Relaxed point defects in Cd2Hg2Te3Se (Pmm2)

Each is one defect in a periodic cell, named by the atoms that it adds and removes. Nearby atoms may have rearranged, and its site needn't be the most stable one. Unless it was free, the lattice is the bulk crystal's, which may come from another functional.

Hg in place of one Se atom (Cd12Hg13Se5Te18, charge -3, atomic moments summing to 0.5 μB), relaxed in r2SCAN+rVV10:
48
Lattice="0 9.0987 -6.3899 0 9.0987 6.3899 13.6546 0 0" pbc="T T T"
Cd 4.475 9.027 -6.315
Cd 0.086 9.063 -6.301
Te 6.842 9.189 -4.75
Te 11.38 9.166 -4.73
Te 2.289 9.261 -4.538
Hg 2.299 6.744 -3.291
Hg 6.809 6.779 -3.279
Hg 11.435 6.776 -3.198
Hg 11.527 11.439 -2.98
Hg 6.674 11.427 -2.943
Hg 2.263 13.664 -2.746
Te 13.619 2.302 -1.578
Te 9.115 2.378 -1.559
Te 4.616 6.726 -1.561
Te 9.097 6.674 -1.563
Te 4.542 2.295 -1.548
Te 0.001 6.717 -1.507
Te 4.311 11.344 -1.537
Te 0.223 11.375 -1.548
Te 9.109 11.415 -1.492
Te 9.083 15.845 -1.481
Te 0.211 15.92 -1.534
Te 4.351 15.872 -1.535
Cd 9.116 0.039 -0.009
Cd 9.095 9.018 -0.023
Cd 0.068 9.119 0.058
Cd 4.466 9.082 0.067
Cd 4.605 13.602 0.134
Cd 13.606 13.644 0.123
Cd 4.681 4.494 0.246
Cd 9.094 4.528 0.313
Cd 13.503 4.487 0.263
Cd 9.106 13.626 0.271
Hg 2.213 3.043 1.141
Hg 2.348 6.036 1.102
Te 6.831 8.983 1.641
Te 11.364 8.968 1.634
Se 6.83 13.599 1.648
Se 11.385 13.633 1.644
Se 2.275 13.654 1.584
Se 6.865 4.503 1.769
Se 11.321 4.544 1.778
Te 2.258 8.897 1.825
Hg 2.253 11.425 3.024
Hg 11.403 11.361 3.127
Hg 6.787 11.351 3.197
Hg 6.68 6.705 3.388
Hg 11.508 6.722 3.441

Hg in place of one Te atom (Cd12Hg13Se6Te17, charge -2), relaxed in r2SCAN+rVV10:
48
Lattice="0 9.0987 -6.3899 0 9.0987 6.3899 13.6546 0 0" pbc="T T T"
Cd 0.027 9.102 -6.149
Hg 1.574 7.301 -4.613
Te 7.094 9.091 -4.635
Te 11.328 9.097 -4.612
Hg 1.504 10.924 -4.55
Hg 3.718 9.148 -3.851
Hg 6.671 6.705 -3.005
Hg 11.504 6.708 -2.993
Hg 6.65 11.477 -3.007
Hg 11.487 11.467 -2.987
Te 9.113 2.377 -1.556
Te 0.273 6.763 -1.648
Te 4.26 6.761 -1.646
Te 0.249 11.433 -1.631
Te 4.26 11.448 -1.608
Te 13.612 2.322 -1.457
Te 9.083 6.716 -1.495
Te 9.069 11.488 -1.503
Te 9.095 15.821 -1.535
Te 13.596 15.894 -1.48
Te 4.486 2.375 -1.419
Te 4.482 15.829 -1.424
Cd 4.57 9.09 -0.084
Cd 13.646 9.087 -0.111
Cd 9.088 9.104 0
Cd 0.053 4.682 0.211
Cd 0.077 13.547 0.2
Cd 9.092 4.531 0.31
Cd 4.468 4.708 0.278
Cd 4.502 13.505 0.303
Cd 9.104 13.658 0.322
Se 11.405 4.495 1.646
Te 2.273 9.103 1.619
Te 11.395 9.093 1.62
Se 11.423 13.694 1.64
Se 6.782 4.532 1.672
Se 2.255 4.578 1.739
Te 6.795 9.085 1.67
Se 2.27 13.627 1.742
Se 6.805 13.646 1.695
Hg 11.406 6.702 3.169
Hg 2.2 6.793 3.205
Hg 2.207 11.412 3.203
Hg 11.448 11.481 3.164
Hg 6.747 6.707 3.261
Hg 6.751 11.441 3.268
Cd 4.945 9.094 6.342
Cd 9.241 9.106 6.316

Hg in place of one Te atom (Cd12Hg13Se6Te17, charge -4), relaxed in r2SCAN+rVV10:
48
Lattice="0 9.0987 -6.3899 0 9.0987 6.3899 13.6546 0 0" pbc="T T T"
Cd 0.014 9.1 -6.271
Te 6.836 9.168 -4.873
Te 11.36 9.311 -4.654
Te 2.311 9.27 -4.637
Hg 0.201 11.681 -3.662
Hg 2.323 6.787 -3.362
Hg 11.404 6.842 -3.377
Hg 6.872 6.867 -3.263
Hg 6.795 11.423 -2.946
Te 0.022 6.616 -1.663
Te 4.293 11.459 -1.706
Te 9.312 11.48 -1.726
Te 0.015 2.329 -1.556
Te 4.5 2.359 -1.565
Te 9.114 2.371 -1.554
Te 4.591 6.84 -1.599
Te 9.132 6.806 -1.58
Te 4.541 15.819 -1.553
Te 9.094 15.81 -1.542
Hg 12.175 11.177 -1.323
Hg 1.461 11.505 -1.003
Cd 0.058 9.069 -0.314
Cd 4.537 9.212 -0.057
Cd 9.139 9.21 -0.074
Cd 13.402 13.536 -0.147
Cd 4.447 18.164 -0.013
Cd 4.561 4.65 0.168
Cd 9.13 4.635 0.226
Cd 4.569 13.541 0.19
Cd 9.058 13.526 0.181
Cd 13.609 4.56 0.257
Se 2.332 4.548 1.546
Se 2.249 13.709 1.53
Se 11.32 4.427 1.647
Se 6.826 4.509 1.58
Te 11.432 9.025 1.595
Te 2.247 9.052 1.617
Te 6.839 9.096 1.599
Se 6.822 13.648 1.641
Se 11.312 13.655 1.618
Hg 11.351 6.632 3.081
Hg 2.246 6.654 3.123
Hg 11.401 11.406 3.146
Hg 2.237 11.526 3.066
Hg 6.815 6.665 3.169
Hg 6.806 11.428 3.217
Te 13.619 6.87 4.801
Cd 9.221 9.073 6.367

Hg in place of one Te atom (Cd12Hg13Se6Te17, charge -1, atomic moments summing to 0.6 μB), relaxed in r2SCAN+rVV10:
48
Lattice="0 9.0987 -6.3899 0 9.0987 6.3899 13.6546 0 0" pbc="T T T"
Cd 0.053 9.111 -6.104
Te 7.003 9.078 -4.62
Te 11.317 9.11 -4.616
Hg 1.455 10.96 -4.545
Hg 1.705 7.18 -4.367
Hg 3.672 9.145 -3.822
Hg 6.653 6.644 -3.036
Hg 11.436 6.714 -3.024
Hg 6.729 11.521 -3.02
Hg 11.501 11.491 -3.015
Te 0.222 6.787 -1.688
Te 4.293 11.382 -1.689
Te 4.273 6.742 -1.617
Te 0.256 11.449 -1.649
Te 13.559 2.319 -1.467
Te 9.106 2.389 -1.529
Te 9.055 6.714 -1.512
Te 9.107 11.484 -1.502
Te 4.504 15.811 -1.478
Te 9.116 15.836 -1.512
Te 4.483 2.384 -1.427
Te 0.019 15.924 -1.397
Cd 0.003 9.116 -0.128
Cd 4.606 9.079 -0.073
Cd 9.093 9.093 -0.011
Cd 0.072 4.665 0.182
Cd 0.011 13.525 0.198
Cd 4.462 13.502 0.225
Cd 9.139 4.556 0.323
Cd 4.477 4.687 0.302
Cd 9.082 13.655 0.312
Te 2.283 9.137 1.597
Te 11.412 9.077 1.606
Se 6.759 13.616 1.647
Se 11.389 13.683 1.646
Se 6.812 4.545 1.662
Se 2.247 4.595 1.734
Se 11.451 4.559 1.668
Te 6.82 9.1 1.676
Se 2.241 13.579 1.685
Hg 11.396 11.454 3.143
Hg 6.807 6.72 3.243
Hg 11.44 6.75 3.238
Hg 2.207 6.832 3.186
Hg 2.173 11.391 3.272
Hg 6.769 11.457 3.27
Cd 4.922 9.079 6.283
Cd 9.186 9.118 6.346

Hg in place of one Te atom (Cd12Hg13Se6Te17, charge -3, atomic moments summing to 0.5 μB), relaxed in r2SCAN+rVV10:
48
Lattice="0 9.0987 -6.3899 0 9.0987 6.3899 13.6546 0 0" pbc="T T T"
Te 6.834 9.176 -4.883
Te 2.288 9.306 -4.706
Te 11.379 9.327 -4.688
Hg 0.136 11.67 -3.622
Hg 11.372 6.877 -3.388
Hg 2.307 6.886 -3.344
Hg 6.841 6.86 -3.305
Hg 6.816 11.458 -2.993
Te 9.325 11.481 -1.757
Te 13.652 6.742 -1.66
Te 4.318 11.455 -1.74
Te 4.53 2.357 -1.582
Te 9.099 2.371 -1.575
Te 4.575 6.818 -1.615
Te 9.106 6.803 -1.621
Te 4.556 15.828 -1.574
Te 9.085 15.828 -1.554
Te 13.635 15.807 -1.594
Te 0.004 2.313 -1.541
Hg 12.177 11.28 -1.186
Hg 1.497 11.447 -0.995
Cd 13.62 9.059 -0.068
Cd 4.538 9.199 -0.09
Cd 9.105 9.207 -0.123
Cd 4.571 13.541 0.137
Cd 9.056 13.534 0.141
Cd 13.653 18.107 0.055
Cd 4.537 4.627 0.163
Cd 9.13 4.63 0.185
Cd 13.631 4.614 0.2
Cd 13.609 13.566 0.156
Se 2.305 4.497 1.536
Se 6.826 4.521 1.548
Se 11.342 4.426 1.578
Te 2.268 9.04 1.642
Te 6.828 9.099 1.572
Se 2.293 13.712 1.612
Se 6.817 13.65 1.602
Se 11.333 13.66 1.61
Te 11.336 9.015 1.663
Hg 2.278 6.593 3.117
Hg 11.34 6.556 3.103
Hg 6.829 6.674 3.125
Hg 2.237 11.483 3.131
Hg 6.818 11.441 3.172
Hg 11.406 11.439 3.167
Cd 4.462 9.075 6.359
Cd 9.213 9.088 6.364

Cd in place of one Se atom (Cd13Hg12Se5Te18, charge +2), relaxed in r2SCAN+rVV10:
48
Lattice="0 9.0987 -6.3899 0 9.0987 6.3899 13.6546 0 0" pbc="T T T"
Te 2.268 8.963 -4.799
Te 6.851 9.07 -4.768
Te 11.323 9.062 -4.746
Hg 6.835 6.747 -3.188
Hg 11.339 6.722 -3.17
Hg 6.918 11.334 -3.166
Hg 11.315 11.372 -3.207
Hg 2.302 6.614 -3.146
Hg 2.287 11.095 -2.998
Te 4.599 2.272 -1.586
Te 13.626 2.278 -1.555
Te 4.601 11.474 -1.57
Te 13.613 11.483 -1.585
Te 4.61 15.792 -1.572
Te 13.558 15.801 -1.555
Te 9.115 2.376 -1.518
Te 9.081 6.713 -1.52
Te 0.013 6.786 -1.549
Te 4.554 6.773 -1.508
Te 9.123 11.482 -1.49
Te 9.074 15.827 -1.514
Cd 9.123 9.085 -0.076
Cd 4.98 4.516 0.026
Cd 13.224 4.555 0.007
Cd 4.592 9.139 -0.012
Cd 13.63 9.141 -0.036
Cd 4.595 18.132 -0.008
Cd 13.576 18.133 0.019
Cd 0.006 13.628 0.242
Cd 4.551 13.628 0.243
Cd 9.088 4.548 0.266
Cd 9.1 13.663 0.288
Cd 2.28 3.652 0.949
Te 6.864 9.125 1.596
Te 11.376 9.12 1.605
Te 2.276 9.195 1.571
Se 2.278 13.63 1.607
Se 6.806 13.664 1.646
Se 11.401 13.659 1.641
Se 11.304 4.55 1.735
Se 6.894 4.517 1.76
Hg 6.883 6.822 3.149
Hg 6.939 11.458 3.137
Hg 11.305 11.457 3.142
Hg 11.278 6.829 3.176
Hg 2.278 11.522 3.227
Hg 2.252 7.253 3.53
Cd 9.097 9.098 6.32

Cd in place of one Se atom (Cd13Hg12Se5Te18, charge +4), relaxed in r2SCAN+rVV10:
48
Lattice="0 9.0987 -6.3899 0 9.0987 6.3899 13.6546 0 0" pbc="T T T"
Cd 4.727 9.044 -6.341
Cd 13.481 9.025 -6.308
Te 2.282 8.966 -4.713
Te 6.93 9.142 -4.726
Te 11.267 9.15 -4.713
Hg 6.894 6.804 -3.217
Hg 11.259 6.802 -3.213
Hg 11.29 11.423 -3.154
Hg 6.946 11.387 -3.133
Hg 2.275 6.317 -2.799
Hg 2.284 10.897 -2.696
Te 4.622 2.335 -1.619
Te 13.552 2.313 -1.617
Te 13.571 6.919 -1.56
Te 9.082 6.754 -1.491
Te 4.619 6.911 -1.528
Te 4.646 11.542 -1.524
Te 13.572 11.524 -1.517
Te 4.642 15.841 -1.504
Te 13.551 15.84 -1.497
Te 9.084 15.864 -1.488
Te 9.091 2.473 -1.425
Te 9.119 11.537 -1.439
Cd 2.261 2 -0.155
Cd 5.326 4.622 -0.19
Cd 12.934 4.63 -0.201
Cd 9.116 9.13 -0.075
Cd 4.63 9.243 0.048
Cd 13.593 9.22 0.056
Cd 4.567 13.681 0.29
Cd 9.096 13.726 0.299
Cd 13.638 13.67 0.282
Cd 9.135 4.67 0.375
Te 2.286 9.085 1.586
Te 6.887 9.101 1.638
Te 11.335 9.108 1.647
Se 2.274 13.722 1.613
Se 6.816 13.716 1.671
Se 11.384 13.723 1.662
Se 6.925 4.555 1.793
Se 11.341 4.585 1.793
Hg 2.249 11.477 2.949
Hg 7.165 11.473 2.984
Hg 11 11.492 2.971
Hg 6.891 6.82 3.21
Hg 11.285 6.843 3.241
Hg 2.266 7.315 3.704
Cd 9.106 9.139 6.293

Cd in place of one Se atom (Cd13Hg12Se5Te18, charge -2), relaxed in r2SCAN+rVV10:
48
Lattice="0 9.0987 -6.3899 0 9.0987 6.3899 13.6546 0 0" pbc="T T T"
Te 6.808 9.147 -4.838
Te 11.459 9.124 -4.814
Te 2.271 8.855 -4.725
Hg 6.842 6.776 -3.269
Hg 11.456 6.764 -3.233
Hg 6.752 11.439 -3.2
Hg 11.312 11.425 -3.188
Hg 2.228 6.537 -3.094
Hg 2.1 11.178 -3.067
Te 9.105 2.418 -1.617
Te 4.617 6.801 -1.564
Te 9.124 6.806 -1.598
Te 9.041 11.423 -1.498
Te 4.485 11.53 -1.544
Te 9.086 15.91 -1.457
Te 13.642 2.493 -1.44
Te 4.523 2.56 -1.371
Te 13.598 6.638 -1.435
Te 13.535 11.431 -1.427
Cd 9.146 0.119 -0.016
Cd 0.013 9.04 0.042
Cd 4.45 9.168 -0.018
Cd 9.078 9.082 0.063
Cd 9.149 4.602 0.161
Cd 9.095 13.657 0.243
Cd 0.025 13.818 0.167
Cd 4.526 13.843 0.161
Cd 4.782 4.933 0.614
Cd 13.651 4.649 0.733
Cd 2.484 3.331 0.952
Te 6.755 9.07 1.649
Se 2.276 13.56 1.618
Se 6.788 13.659 1.604
Se 11.403 13.65 1.598
Hg 2.376 6.078 1.663
Te 2.255 9.022 1.73
Te 11.365 9.017 1.692
Se 7.082 4.624 1.801
Se 11.239 4.599 1.775
Hg 2.268 11.391 3.236
Hg 6.702 11.435 3.219
Hg 11.473 11.423 3.168
Hg 6.69 6.815 3.438
Hg 11.488 6.732 3.472
Te 0.325 6.742 4.652
Te 4.223 6.801 4.682
Cd 0.074 9.055 6.222
Cd 4.506 9.091 6.271

Cd in place of one Se atom (Cd13Hg12Se5Te18, charge -4), relaxed in r2SCAN+rVV10:
48
Lattice="0 9.0987 -6.3899 0 9.0987 6.3899 13.6546 0 0" pbc="T T T"
Te 6.849 9.202 -4.751
Te 11.399 9.191 -4.748
Te 2.303 9.308 -4.616
Hg 6.74 6.77 -3.305
Hg 2.286 6.804 -3.214
Hg 11.504 6.787 -3.225
Hg 11.52 11.464 -2.998
Hg 6.701 11.441 -2.941
Hg 2.197 13.838 -2.594
Te 0.014 2.408 -1.626
Te 4.484 2.38 -1.596
Te 9.101 2.364 -1.605
Te 9.099 6.672 -1.645
Te 4.623 6.616 -1.533
Te 13.636 6.611 -1.468
Te 4.327 11.336 -1.548
Te 0.199 11.361 -1.524
Te 9.122 11.399 -1.472
Te 4.401 15.918 -1.521
Te 9.074 15.864 -1.474
Te 0.106 15.952 -1.489
Cd 9.086 8.971 -0.052
Cd 4.52 0.037 0.005
Cd 0.081 0.098 0.011
Cd 9.125 0.059 -0.007
Cd 0.058 9.041 0.005
Cd 4.457 9.018 -0.011
Cd 4.576 13.615 0.118
Cd 13.592 13.643 0.145
Cd 9.111 4.54 0.232
Cd 9.097 13.632 0.259
Cd 4.645 4.369 0.479
Cd 13.645 4.391 0.527
Hg 2.395 5.936 1.121
Cd 2.269 3.073 1.516
Te 6.815 8.982 1.598
Te 11.354 8.965 1.601
Se 6.816 13.593 1.614
Se 11.365 13.616 1.638
Se 2.268 13.739 1.573
Se 6.967 4.496 1.775
Se 11.266 4.542 1.76
Te 2.258 8.77 1.765
Hg 2.23 11.366 2.83
Hg 11.44 11.332 3.143
Hg 6.735 11.337 3.19
Hg 6.697 6.709 3.337
Hg 11.462 6.706 3.377

Cd in place of one Se atom (Cd13Hg12Se5Te18, charge -1, atomic moments summing to 0.5 μB), loosely relaxed in r2SCAN+rVV10:
48
Lattice="0 9.0987 -6.3899 0 9.0987 6.3899 13.6546 0 0" pbc="T T T"
Te 6.803 9.143 -4.822
Te 11.443 9.105 -4.789
Te 2.266 8.906 -4.685
Hg 6.866 6.8 -3.235
Hg 11.4 6.77 -3.179
Hg 6.784 11.426 -3.175
Hg 11.348 11.417 -3.178
Hg 2.239 6.547 -3.127
Hg 2.171 11.282 -3.043
Te 4.599 6.867 -1.567
Te 9.113 2.437 -1.536
Te 13.649 2.404 -1.472
Te 9.105 6.803 -1.523
Te 9.07 11.444 -1.497
Te 4.521 11.533 -1.508
Te 9.081 15.894 -1.478
Te 4.514 2.479 -1.404
Te 13.624 6.734 -1.45
Te 13.575 11.445 -1.432
Cd 9.136 0.081 -0.009
Cd 0.047 9.101 0.107
Cd 9.084 9.118 0.085
Cd 4.437 9.199 0.052
Cd 13.649 13.823 0.163
Cd 4.55 13.857 0.168
Cd 9.127 4.613 0.269
Cd 4.834 4.809 0.341
Cd 9.091 13.67 0.256
Cd 13.535 4.603 0.439
Cd 2.392 3.189 0.82
Hg 2.405 5.996 1.558
Se 2.273 13.591 1.601
Se 6.793 13.683 1.638
Se 11.395 13.681 1.627
Te 11.374 9.044 1.715
Te 6.764 9.099 1.683
Se 6.974 4.63 1.814
Se 11.293 4.608 1.795
Te 2.265 8.962 1.8
Hg 2.263 11.416 3.138
Hg 6.797 11.466 3.218
Hg 11.403 11.457 3.165
Hg 6.665 6.834 3.464
Hg 11.508 6.761 3.501
Te 0.352 6.73 4.644
Te 4.191 6.783 4.671
Cd 0.065 8.99 6.276
Cd 4.494 9.028 6.31

Cd in place of one Se atom (Cd13Hg12Se5Te18, charge -3, atomic moments summing to 0.5 μB), relaxed in r2SCAN+rVV10:
48
Lattice="0 9.0987 -6.3899 0 9.0987 6.3899 13.6546 0 0" pbc="T T T"
Cd 0.068 9.13 -6.29
Te 6.826 9.186 -4.757
Te 11.373 9.167 -4.707
Te 2.303 9.305 -4.573
Hg 6.826 6.768 -3.31
Hg 2.299 6.785 -3.197
Hg 11.438 6.761 -3.199
Hg 11.531 11.444 -2.961
Hg 6.673 11.427 -2.939
Hg 2.1 13.905 -2.719
Te 0.072 2.32 -1.592
Te 4.659 6.696 -1.555
Te 9.1 6.676 -1.565
Te 4.277 11.374 -1.581
Te 4.363 15.859 -1.551
Te 9.108 2.366 -1.543
Te 13.63 6.682 -1.478
Te 0.228 11.379 -1.524
Te 9.106 11.41 -1.49
Te 9.07 15.845 -1.496
Te 0.108 15.931 -1.455
Cd 9.116 0.021 0.002
Cd 9.105 9.015 -0.019
Cd 0.06 9.099 0.049
Cd 4.45 9.091 0.009
Cd 4.484 18.152 0.018
Cd 4.588 13.603 0.134
Cd 4.675 4.406 0.248
Cd 13.578 13.625 0.175
Cd 13.575 4.405 0.331
Cd 9.103 4.532 0.31
Cd 9.099 13.628 0.26
Hg 2.348 5.972 0.961
Cd 2.386 3.072 1.476
Te 6.815 8.987 1.603
Se 6.825 13.585 1.633
Se 2.269 13.74 1.586
Te 11.369 9.006 1.652
Se 11.356 13.603 1.67
Se 6.88 4.489 1.755
Se 11.329 4.53 1.771
Te 2.263 8.785 1.787
Hg 2.286 11.387 2.821
Hg 6.795 11.333 3.192
Hg 11.429 11.364 3.22
Hg 6.683 6.704 3.337
Hg 11.479 6.719 3.384
Te 4.514 11.385 4.769

Cd in place of one Te atom (Cd13Hg12Se6Te17, charge +4), relaxed in r2SCAN+rVV10:
48
Lattice="0 9.0987 -6.3899 0 9.0987 6.3899 13.6546 0 0" pbc="T T T"
Te 11.278 9.083 -4.815
Te 6.809 9.07 -4.653
Hg 11.186 6.449 -3.253
Hg 6.918 11.541 -3.327
Hg 11.161 11.702 -3.274
Hg 6.909 6.602 -3.243
Hg 2.401 6.077 -2.849
Cd 13.186 9.098 -2.847
Hg 2.392 12.112 -2.803
Te 0.064 2.449 -1.604
Te 9.132 2.375 -1.563
Te 13.639 6.662 -1.568
Te 4.671 6.776 -1.552
Te 4.709 11.464 -1.569
Te 13.617 11.538 -1.56
Te 0.088 15.774 -1.58
Te 9.152 15.849 -1.556
Te 4.591 2.437 -1.536
Te 9.1 6.812 -1.53
Te 9.075 11.419 -1.54
Te 4.599 15.792 -1.543
Cd 4.643 9.131 -0.069
Cd 9.129 9.122 0.025
Cd 9.113 4.574 0.147
Cd 9.102 13.649 0.149
Cd 4.686 4.603 0.249
Cd 0.089 9.102 0.162
Cd 4.683 13.629 0.242
Cd 0.047 4.376 0.415
Cd 0.033 13.817 0.41
Se 6.921 4.619 1.615
Se 2.362 4.664 1.579
Se 11.384 4.664 1.554
Te 2.411 9.099 1.593
Te 6.857 9.094 1.628
Te 11.413 9.078 1.629
Se 2.358 13.509 1.564
Se 11.374 13.51 1.553
Se 6.911 13.584 1.62
Hg 2.375 6.847 3.195
Hg 6.884 6.77 3.192
Hg 11.414 6.766 3.223
Hg 2.369 11.332 3.213
Hg 6.859 11.415 3.18
Hg 11.38 11.381 3.204
Cd 13.143 9.115 5.9
Cd 5.038 9.114 6.025
Cd 8.83 9.115 6.224

Cd in place of one Te atom (Cd13Hg12Se6Te17, charge -2), relaxed in r2SCAN+rVV10:
48
Lattice="0 9.0987 -6.3899 0 9.0987 6.3899 13.6546 0 0" pbc="T T T"
Cd 13.547 9.056 -6.193
Cd 4.519 9.099 -6.112
Te 11.137 9.092 -4.664
Hg 2.848 10.863 -4.655
Hg 2.789 7.37 -4.647
Te 6.871 9.1 -4.586
Cd 0.782 9.138 -3.536
Hg 6.675 6.712 -2.986
Hg 11.462 6.728 -3.004
Hg 11.456 11.441 -3.012
Hg 6.644 11.489 -2.982
Te 4.235 6.778 -1.676
Te 4.22 11.441 -1.651
Te 0.223 6.772 -1.602
Te 0.205 11.409 -1.59
Te 9.097 2.382 -1.54
Te 9.079 6.709 -1.463
Te 9.069 11.492 -1.483
Te 9.061 15.821 -1.518
Te 0.081 2.312 -1.352
Te 4.607 2.319 -1.44
Te 0.065 15.856 -1.415
Te 4.596 15.895 -1.436
Cd 4.519 9.099 -0.133
Cd 9.083 9.106 0.019
Cd 13.598 9.08 0.021
Cd 4.443 4.692 0.197
Cd 4.492 13.52 0.212
Cd 9.1 4.519 0.343
Cd 0.037 4.657 0.31
Cd 0.085 13.553 0.311
Cd 9.125 13.663 0.344
Se 6.76 4.499 1.634
Te 6.764 9.097 1.621
Se 11.398 4.546 1.722
Se 2.262 4.583 1.747
Te 2.27 9.117 1.655
Te 11.355 9.088 1.719
Se 11.429 13.641 1.714
Se 6.793 13.692 1.652
Se 2.304 13.643 1.758
Hg 6.748 6.697 3.162
Hg 2.356 6.789 3.224
Hg 2.347 11.438 3.247
Hg 6.772 11.479 3.176
Hg 11.427 6.732 3.332
Hg 11.495 11.449 3.322
Cd 8.947 9.11 6.327

Cd in place of one Te atom (Cd13Hg12Se6Te17, charge -4), relaxed in r2SCAN+rVV10:
48
Lattice="0 9.0987 -6.3899 0 9.0987 6.3899 13.6546 0 0" pbc="T T T"
Cd 0.701 9.126 -6.333
Cd 9.018 9.09 -6.147
Te 6.562 9.067 -4.85
Te 11.502 9.135 -4.857
Hg 3.319 10.734 -4.324
Hg 3.06 7.483 -4.171
Cd 0.973 9.324 -3.47
Hg 11.527 6.874 -3.1
Hg 6.634 11.27 -3.058
Hg 11.465 11.349 -3.057
Hg 6.721 6.923 -3.028
Te 0.208 6.782 -1.559
Te 4.539 2.303 -1.535
Te 9.048 2.276 -1.495
Te 13.576 2.361 -1.492
Te 9.134 6.74 -1.515
Te 0.148 11.482 -1.504
Te 9.064 11.455 -1.529
Te 4.519 15.784 -1.545
Te 9.04 15.908 -1.497
Te 13.578 15.885 -1.474
Te 4.418 6.695 -1.443
Te 4.36 11.451 -1.412
Cd 4.511 9.063 0.046
Cd 9.101 9.099 0.013
Cd 13.626 9.101 0.032
Cd 9.066 4.497 0.248
Cd 13.646 4.623 0.231
Cd 9.081 13.686 0.244
Cd 4.456 4.511 0.299
Cd 4.542 13.617 0.334
Cd 0.047 13.662 0.307
Se 2.191 4.416 1.712
Se 6.805 4.415 1.673
Se 11.34 4.463 1.658
Te 6.833 9.078 1.686
Te 11.349 9.095 1.711
Se 11.347 13.736 1.665
Se 2.277 13.789 1.748
Se 6.853 13.773 1.712
Te 2.232 9.095 1.757
Hg 2.179 6.597 3.18
Hg 6.757 6.642 3.19
Hg 11.342 6.65 3.242
Hg 6.756 11.522 3.19
Hg 11.342 11.535 3.236
Hg 2.21 11.586 3.208
Cd 3.483 9.015 6.166

Cd in place of one Te atom (Cd13Hg12Se6Te17, charge +3, atomic moments summing to 0.5 μB), relaxed in r2SCAN+rVV10:
48
Lattice="0 9.0987 -6.3899 0 9.0987 6.3899 13.6546 0 0" pbc="T T T"
Te 6.845 9.072 -4.674
Te 11.311 9.102 -4.68
Cd 0.481 9.136 -3.522
Hg 6.886 11.518 -3.276
Hg 11.203 11.633 -3.262
Hg 6.882 6.618 -3.246
Hg 11.214 6.578 -3.246
Hg 2.359 6.121 -2.871
Hg 2.314 12.036 -2.856
Te 13.603 6.791 -1.63
Te 4.634 11.431 -1.571
Te 13.559 11.45 -1.583
Te 0.048 2.409 -1.531
Te 4.554 2.423 -1.533
Te 9.117 2.367 -1.529
Te 4.634 6.77 -1.541
Te 9.071 6.772 -1.519
Te 9.066 11.438 -1.531
Te 0.069 15.826 -1.522
Te 4.558 15.779 -1.548
Te 9.121 15.841 -1.521
Cd 4.582 9.113 -0.016
Cd 9.1 9.108 0.008
Cd 13.639 9.107 0.051
Cd 9.119 4.565 0.203
Cd 4.622 13.607 0.244
Cd 9.115 13.637 0.205
Cd 4.63 4.589 0.268
Cd 13.646 4.553 0.274
Cd 13.639 13.696 0.301
Se 6.881 4.593 1.628
Se 2.295 4.652 1.574
Se 11.386 4.664 1.606
Te 2.299 9.095 1.576
Te 6.828 9.095 1.645
Te 11.375 9.088 1.646
Se 2.301 13.512 1.573
Se 11.375 13.547 1.618
Se 6.867 13.581 1.62
Hg 2.316 6.836 3.186
Hg 6.87 6.753 3.201
Hg 2.313 11.328 3.21
Hg 6.855 11.426 3.21
Hg 11.385 11.39 3.242
Hg 11.399 6.791 3.266
Cd 5.064 9.097 6.012
Cd 13.349 9.119 6.173
Cd 9.016 9.106 6.319

Cd in place of one Te atom (Cd13Hg12Se6Te17, charge -1, atomic moments summing to 0.5 μB), relaxed in r2SCAN+rVV10:
48
Lattice="0 9.0987 -6.3899 0 9.0987 6.3899 13.6546 0 0" pbc="T T T"
Cd 9.037 9.107 -6.373
Cd 4.517 9.104 -6.126
Hg 2.804 7.331 -4.59
Te 6.87 9.094 -4.587
Te 11.293 9.098 -4.593
Hg 2.671 10.9 -4.63
Cd 0.766 9.099 -3.522
Hg 11.447 6.631 -2.984
Hg 6.667 6.688 -3.005
Hg 6.646 11.497 -3.005
Hg 11.455 11.55 -2.977
Te 4.245 6.779 -1.676
Te 4.216 11.428 -1.697
Te 0.246 6.793 -1.65
Te 0.228 11.393 -1.612
Te 9.092 2.367 -1.492
Te 9.068 6.716 -1.483
Te 9.063 11.488 -1.5
Te 9.077 15.832 -1.471
Te 4.561 2.327 -1.396
Te 0.056 2.375 -1.407
Te 0.071 15.813 -1.443
Te 4.589 15.881 -1.406
Cd 4.543 9.111 -0.148
Cd 9.079 9.107 0.01
Cd 13.578 9.077 0.023
Cd 13.477 18.178 0.005
Cd 4.485 4.72 0.21
Cd 4.496 13.477 0.199
Cd 9.089 4.544 0.341
Cd 0.077 4.662 0.315
Cd 0.105 13.547 0.318
Cd 9.089 13.637 0.348
Te 2.277 9.116 1.623
Te 6.766 9.101 1.627
Se 6.774 4.543 1.667
Se 2.291 4.622 1.74
Se 11.415 4.576 1.688
Te 11.342 9.085 1.715
Se 6.772 13.639 1.678
Se 11.423 13.617 1.68
Se 2.315 13.614 1.753
Hg 6.779 6.739 3.212
Hg 2.386 6.832 3.231
Hg 2.342 11.404 3.235
Hg 6.769 11.439 3.233
Hg 11.398 6.731 3.323
Hg 11.425 11.448 3.298
